Relaxed surfaces of ZrMnNi4 (F-43m)

Miller indices refer to the conventional cell with roughly a = 6.8 Å. A slab's termination, or an adsorbate's site, needn't be the most stable one. Unless it was free, the lattice is the bulk crystal's, which may come from another functional.

A (111) slab (3 Mn, 12 Ni and 3 Zr atoms, net moment 16.2 μB), relaxed in r2SCAN with the first 6 atoms held:
18
Lattice="4.7697 0 0 -2.3849 4.1307 0 0 0 25.2267" pbc="T T F"
Mn 0 0 11.394
Ni 2.385 1.377 11.87
Zr 0 2.754 12.368
Ni 1.183 0.683 13.832
Ni 3.586 0.683 13.832
Ni 2.385 2.764 13.832
Mn 2.385 1.377 7.584
Ni 0 2.754 7.923
Zr 0 0 8.564
Ni 2.385 0.008 9.917
Ni 1.2 2.061 9.917
Ni 3.57 2.061 9.917
Mn 0 2.754 15.282
Ni 0 0 15.744
Zr 2.385 1.377 16.291
Ni 0 1.393 17.617
Ni -1.178 3.434 17.617
Ni 1.178 3.434 17.617

A (111) slab (3 Mn, 12 Ni and 3 Zr atoms, net moment 15.8 μB), relaxed in r2SCAN with the first 6 atoms held:
18
Lattice="4.7697 0 0 -2.3849 4.1307 0 0 0 25.2193" pbc="T T F"
Ni 2.385 0.01 11.394
Ni 1.201 2.06 11.394
Ni 3.568 2.06 11.394
Mn 0 0 12.851
Ni 2.385 1.377 13.327
Zr 0 2.754 13.825
Ni 0 1.365 7.584
Ni -1.203 3.448 7.584
Ni 1.203 3.448 7.584
Mn 2.385 1.377 8.688
Ni 0 2.754 9.45
Zr 0 0 9.933
Ni 1.182 0.682 15.315
Ni 3.588 0.682 15.315
Ni 2.385 2.766 15.315
Mn 0 2.754 16.691
Ni 0 0 17.277
Zr 2.385 1.377 17.57

A (100) slab (8 Mn, 32 Ni and 8 Zr atoms, net moment 43.1 μB), relaxed in r2SCAN:
48
Lattice="6.7454 0 0 0 6.7454 0 0 0 28.4909" pbc="T T F"
Mn 5.059 1.686 7.675
Ni 2.621 0.992 8.394
Ni 0.752 2.381 8.394
Ni 5.754 4.124 8.394
Ni 4.364 5.994 8.394
Zr 3.288 3.458 9.228
Zr 0.085 6.661 9.228
Ni 0.819 4.191 9.98
Ni 2.554 5.927 9.98
Ni 4.218 0.845 10.056
Ni 5.9 2.528 10.056
Mn 1.686 1.686 10.865
Mn 5.059 5.059 10.865
Ni 5.917 0.829 11.721
Ni 4.202 2.544 11.721
Ni 2.528 4.217 11.698
Ni 0.845 5.901 11.698
Zr 3.372 -0.001 12.582
Zr 0.001 3.373 12.582
Ni 0.844 0.828 13.394
Ni 2.528 2.545 13.394
Ni 4.201 4.217 13.394
Ni 5.918 5.901 13.394
Mn 5.059 1.686 14.237
Mn 1.686 5.059 14.254
Ni 2.545 0.844 15.097
Ni 0.828 2.528 15.097
Ni 5.901 4.201 15.097
Ni 4.217 5.918 15.097
Zr -0.001 0.001 15.909
Zr 3.373 3.372 15.909
Ni 4.217 0.845 16.792
Ni 5.901 2.528 16.792
Ni 0.829 4.202 16.769
Ni 2.544 5.917 16.769
Mn 1.686 1.686 17.626
Mn 5.059 5.059 17.626
Ni 2.528 4.218 18.435
Ni 0.845 5.9 18.435
Ni 5.927 0.819 18.511
Ni 4.191 2.554 18.511
Zr 3.458 0.085 19.262
Zr 6.661 3.288 19.262
Ni 0.992 0.752 20.096
Ni 2.381 2.621 20.096
Ni 4.124 4.364 20.096
Ni 5.994 5.754 20.096
Mn 1.686 5.059 20.816

A (110) slab (5 Mn, 20 Ni and 5 Zr atoms, net moment 26.4 μB), relaxed in r2SCAN with the first 12 atoms held:
30
Lattice="4.7697 0 0 0 6.7454 0 0 0 25.7409" pbc="T T F"
Ni 0 2.536 11.086
Ni 2.385 5.909 11.068
Zr 0 0 12.27
Mn 2.385 1.686 12.27
Ni 1.183 4.21 12.27
Ni 3.586 4.21 12.27
Ni 0 2.536 13.453
Ni 2.385 5.909 13.471
Ni 1.201 0.837 14.655
Ni 3.568 0.837 14.655
Zr 2.385 3.373 14.655
Mn 0 5.059 14.655
Mn 2.385 1.767 7.693
Ni 1.196 4.203 7.668
Ni 3.574 4.203 7.668
Zr 0 6.728 7.707
Ni 0 2.465 8.581
Ni 2.385 5.972 8.601
Ni 1.2 0.835 9.903
Ni 3.57 0.835 9.903
Mn 0 5.042 9.937
Zr 2.385 3.403 9.964
Ni 2.385 5.881 15.827
Ni 0 2.576 15.857
Zr 0 0.01 16.963
Ni 1.197 4.225 17.062
Ni 3.573 4.225 17.062
Mn 2.385 1.82 17.162
Ni 0 2.321 18.129
Ni 2.385 6.205 18.105

A (311) slab (5 Mn, 20 Ni and 5 Zr atoms, net moment 26.8 μB), relaxed in r2SCAN with the first 11 atoms held:
30
Lattice="4.7697 0 0 -2.3849 7.9097 0 0 0 24.4083" pbc="T T F"
Ni 0 6.466 10.543
Ni 1.201 2.514 10.558
Ni 3.568 2.514 10.558
Mn 2.385 5.033 10.807
Ni 2.385 0.73 11.568
Zr 0 4.314 12.332
Ni 2.385 2.871 12.577
Ni -1.201 6.828 12.592
Ni 1.201 6.828 12.592
Mn 0 1.438 12.841
Ni 2.385 5.044 13.601
Ni 0 0.013 7.692
Zr 2.385 3.575 8.394
Ni 0 2.098 8.526
Ni -1.215 6.107 8.585
Ni 1.215 6.107 8.585
Mn 2.385 0.603 8.677
Ni 0 4.312 9.492
Zr 0 0.013 10.322
Zr 2.385 0.707 14.321
Ni 2.385 7.229 14.595
Ni 1.183 3.215 14.651
Ni 3.587 3.215 14.651
Mn 0 5.755 14.851
Ni 0 1.451 15.747
Zr 2.385 5.047 16.266
Ni 0 3.788 16.615
Ni -1.14 7.481 16.565
Ni 1.14 7.481 16.565
Mn 2.385 2.099 16.816

A (211) slab (8 Mn, 32 Ni and 8 Zr atoms, net moment 42.7 μB), relaxed in r2SCAN with the first 18 atoms held:
48
Lattice="4.7697 0 0 0 11.6834 0 0 0 25.3424" pbc="T T F"
Ni 1.183 10.219 10.958
Ni 3.586 10.219 10.958
Mn 0 0.974 11.641
Ni 2.385 2.43 11.631
Zr 0 3.894 11.641
Ni 0 8.287 11.641
Ni 1.201 6.325 12.335
Ni 3.568 6.325 12.335
Zr 2.385 0 13.018
Ni 2.385 4.392 13.018
Mn 2.385 8.763 13.018
Ni 0 10.219 13.008
Ni 1.183 2.43 13.712
Ni 3.586 2.43 13.712
Ni 0 0.498 14.395
Mn 0 4.868 14.395
Ni 2.385 6.325 14.385
Zr 0 7.789 14.395
Ni 0 2.228 7.531
Mn 2.385 1.005 7.643
Zr 2.385 3.916 7.651
Ni 2.385 8.303 7.733
Ni 1.214 6.332 8.264
Ni 3.555 6.332 8.264
Ni 0 4.378 8.797
Mn 0 8.655 8.779
Ni 2.385 10.278 8.816
Zr 0 11.656 8.97
Ni 1.2 2.456 9.576
Ni 3.57 2.456 9.576
Ni 2.385 0.507 10.273
Mn 2.385 4.884 10.289
Ni 0 6.29 10.255
Zr 2.385 7.81 10.297
Ni 1.201 10.201 15.109
Ni 3.569 10.201 15.109
Mn 2.385 0.976 15.749
Ni 0 2.425 15.734
Zr 2.385 3.892 15.809
Ni 2.385 8.286 15.879
Ni 1.158 6.295 16.397
Ni 3.612 6.295 16.397
Zr 0 0.005 17.017
Ni 0 4.319 17.056
Mn 0 8.679 17.085
Ni 2.385 10.388 17.142
Ni 1.226 2.281 17.706
Ni 3.544 2.281 17.706

A (331) slab (7 Mn, 28 Ni and 7 Zr atoms, net moment 38 μB), relaxed in r2SCAN with the first 16 atoms held:
42
Lattice="4.7697 0 0 2.3849 10.3954 0 0 0 25.6464" pbc="T T F"
Ni 2.385 0.004 11.165
Ni 3.586 5.192 11.177
Ni 5.953 5.192 11.177
Mn 2.385 2.736 11.756
Ni 2.385 7.121 11.956
Zr 4.77 1.094 12.143
Ni 4.77 3.834 12.713
Ni 3.568 9.021 12.724
Ni 5.971 9.021 12.724
Mn 4.77 6.566 13.303
Ni 2.385 0.555 13.504
Zr 2.385 4.924 13.69
Ni 1.201 2.456 14.272
Ni 3.568 2.456 14.272
Ni 2.385 7.664 14.26
Mn 0 0 14.851
Zr 4.77 0.149 7.756
Ni 4.77 2.95 8.14
Ni 3.574 8.01 8.242
Ni 5.966 8.01 8.242
Mn 4.77 5.544 8.679
Ni 4.77 9.894 8.829
Zr 2.385 3.77 9.081
Ni 2.385 6.496 9.536
Ni 1.198 1.381 9.637
Ni 3.572 1.381 9.637
Mn 2.385 9.269 10.251
Ni 4.77 3.287 10.438
Zr 4.77 7.649 10.638
Ni 4.77 4.41 15.043
Zr 4.77 8.784 15.185
Ni 2.385 1.108 15.786
Ni 3.591 6.306 15.864
Ni 5.949 6.306 15.864
Mn 2.385 4.009 16.494
Ni 2.385 8.274 16.595
Zr 4.77 2.196 16.703
Ni 4.77 4.75 17.335
Ni 3.59 10.148 17.292
Ni 5.949 10.148 17.292
Mn 4.77 7.668 17.745
Ni 2.385 1.911 17.943

A (210) slab (7 Mn, 28 Ni and 7 Zr atoms, net moment 37.5 μB), relaxed in r2SCAN with the first 15 atoms held:
42
Lattice="6.7454 0 0 -3.3727 7.5416 0 0 0 25.1897" pbc="T T F"
Ni 0.837 3.391 10.885
Ni 2.536 7.156 10.897
Zr 0 6.033 11.271
Ni 2.536 4.911 11.645
Ni 4.21 1.134 11.656
Mn -1.686 3.771 12.025
Ni 2.536 2.631 12.405
Ni -2.536 6.408 12.394
Zr 0 1.508 12.779
Ni 2.536 0.386 13.153
Ni 0.837 4.151 13.165
Mn 1.686 6.787 13.533
Ni 4.21 1.883 13.902
Ni -0.837 5.648 13.913
Zr 3.373 4.525 14.287
Mn 5.148 2.409 7.704
Ni 2.588 1.234 8.02
Ni 3.917 4.785 8.021
Zr 3.355 7.479 8.405
Ni 0.856 2.575 8.63
Ni -0.908 6.472 8.679
Mn 1.52 5.19 8.931
Ni 4.27 0.312 9.272
Ni -0.847 4.169 9.341
Zr 3.346 3.025 9.846
Ni -0.838 1.902 10.126
Ni -2.525 5.653 10.171
Mn 1.693 0.754 10.521
Ni -0.831 3.388 14.658
Ni -2.559 7.157 14.667
Mn 1.693 2.246 15.037
Ni 0.832 4.896 15.39
Ni 5.915 1.112 15.465
Zr 3.428 0.015 15.787
Ni 4.204 2.733 16.212
Ni 2.526 6.38 16.193
Mn -1.81 5.333 16.602
Ni 0.944 0.319 16.862
Ni 2.462 4.131 16.87
Zr -0.094 2.98 17.145
Ni 2.441 1.898 17.487
Ni 0.532 5.547 17.569
